Relaxed surfaces of CaNd2Al2O7 (I4/mmm)

Miller indices refer to the conventional cell with roughly a = 3.7 Å, c = 19.9 Å. A slab's termination, or an adsorbate's site, needn't be the most stable one. Unless it was free, the lattice is the bulk crystal's, which may come from another functional.

A (001) slab (2 Al, 1 Ca, 2 Nd and 7 O atoms), relaxed in r2SCAN:
12
Lattice="3.6841 0 0 0 3.6841 0 0 0 23.6789" pbc="T T F"
O 0 0 7.839
Nd 1.842 1.842 8.227
O 1.842 0 9.842
O 0 1.842 9.842
Al 0 0 10.007
O 0 0 11.839
Ca 1.842 1.842 11.839
Al 0 0 13.672
O 1.842 0 13.837
O 0 1.842 13.837
Nd 1.842 1.842 15.452
O 0 0 15.84

A (001) slab with H added as an adsorbate (4 Al, 2 Ca, 1 H, 4 Nd and 14 O atoms, net moment 0.9 μB), relaxed in r2SCAN with the first 14 atoms held:
25
Lattice="3.6841 3.6841 0 -3.6841 3.6841 0 0 0 23.6789" pbc="T T F"
O 0 0 6.589
O 0 3.684 6.589
Nd -1.842 1.842 6.977
Nd 1.842 1.842 6.977
O 0 1.842 8.592
O -1.842 3.684 8.592
O 1.842 3.684 8.592
O 0 5.526 8.592
Al 0 0 8.757
Al 0 3.684 8.757
O 0 0 10.589
Ca -1.842 1.842 10.589
Ca 1.842 1.842 10.589
O 0 3.684 10.589
Al 0.002 0.004 12.328
Al -0.003 3.68 12.495
O -0.005 1.808 12.63
O -1.876 3.68 12.635
O 1.877 3.687 12.646
O 0.002 5.561 12.647
Nd -1.841 1.849 14.261
Nd 1.855 1.855 14.274
O -0.008 3.669 14.479
O 0.055 0.09 14.833
H -0.078 7.225 15.785

A (001) slab with H added as an adsorbate (4 Al, 2 Ca, 1 H, 4 Nd and 14 O atoms, net moment 0.9 μB), relaxed in r2SCAN with the first 14 atoms held:
25
Lattice="3.6841 3.6841 0 -3.6841 3.6841 0 0 0 23.6789" pbc="T T F"
O 0 0 6.589
O 0 3.684 6.589
Nd -1.842 1.842 6.977
Nd 1.842 1.842 6.977
O 0 1.842 8.592
O -1.842 3.684 8.592
O 1.842 3.684 8.592
O 0 5.526 8.592
Al 0 0 8.757
Al 0 3.684 8.757
O 0 0 10.589
Ca -1.842 1.842 10.589
Ca 1.842 1.842 10.589
O 0 3.684 10.589
Al 3.676 3.684 12.33
Al 0.004 3.684 12.494
O -0.006 1.807 12.642
O 1.871 3.684 12.599
O -0.006 5.561 12.642
O -1.879 3.684 12.659
Nd 1.819 1.843 14.267
Nd 1.819 5.525 14.267
O 0.058 3.684 14.476
O 3.523 3.684 14.825
H -3.516 3.684 15.761

A (001) slab (4 Al, 2 Ca, 4 Nd and 14 O atoms), relaxed in HSE06+D4 with the first 14 atoms held:
24
Lattice="3.6841 3.6841 0 -3.6841 3.6841 0 0 0 23.6789" pbc="T T F"
O 0 0 6.589
O 0 3.684 6.589
Nd -1.842 1.842 6.977
Nd 1.842 1.842 6.977
O 0 1.842 8.592
O -1.842 3.684 8.592
O 1.842 3.684 8.592
O 0 5.526 8.592
Al 0 0 8.757
Al 0 3.684 8.757
O 0 0 10.589
Ca -1.842 1.842 10.589
Ca 1.842 1.842 10.589
O 0 3.684 10.589
Al 0 0 12.41
Al 0 3.684 12.41
O 0 1.842 12.566
O -1.842 3.684 12.566
O 1.842 3.684 12.566
O 0 5.526 12.566
Nd -1.842 1.842 14.151
Nd 1.842 1.842 14.151
O 0 0 14.543
O 0 3.684 14.543

A (001) slab with H added as an adsorbate (4 Al, 2 Ca, 1 H, 4 Nd and 14 O atoms, net moment 1 μB), relaxed in HSE06+D4 with the first 14 atoms held:
25
Lattice="3.6841 3.6841 0 -3.6841 3.6841 0 0 0 23.6789" pbc="T T F"
O 0 0 6.589
O 0 3.684 6.589
Nd -1.842 1.842 6.977
Nd 1.842 1.842 6.977
O 0 1.842 8.592
O -1.842 3.684 8.592
O 1.842 3.684 8.592
O 0 5.526 8.592
Al 0 0 8.757
Al 0 3.684 8.757
O 0 0 10.589
Ca -1.842 1.842 10.589
Ca 1.842 1.842 10.589
O 0 3.684 10.589
Al 3.676 3.684 12.317
Al 0.002 3.684 12.481
O -0.007 1.806 12.623
O -1.883 3.684 12.644
O 1.873 3.684 12.586
O -0.007 5.562 12.623
Nd 1.819 1.849 14.223
Nd 1.819 5.519 14.223
O 0.055 3.684 14.437
O 3.529 3.684 14.799
H -3.578 3.684 15.744

A (001) slab with H added as an adsorbate (4 Al, 2 Ca, 1 H, 4 Nd and 14 O atoms), relaxed in HSE06+D4 with the first 14 atoms held:
25
Lattice="3.6841 3.6841 0 -3.6841 3.6841 0 0 0 23.6789" pbc="T T F"
O 0 0 6.589
O 0 3.684 6.589
Nd -1.842 1.842 6.977
Nd 1.842 1.842 6.977
O 0 1.842 8.592
O -1.842 3.684 8.592
O 1.842 3.684 8.592
O 0 5.526 8.592
Al 0 0 8.757
Al 0 3.684 8.757
O 0 0 10.589
Ca -1.842 1.842 10.589
Ca 1.842 1.842 10.589
O 0 3.684 10.589
Al 0 0 12.313
Al 0 3.684 12.481
O 0 1.803 12.627
O -1.881 3.684 12.628
O 1.881 3.684 12.627
O 0 5.565 12.627
Nd 1.841 1.842 14.225
Nd 1.841 5.526 14.225
O 0 3.684 14.43
O 3.683 3.684 14.828
H 3.683 3.684 15.803
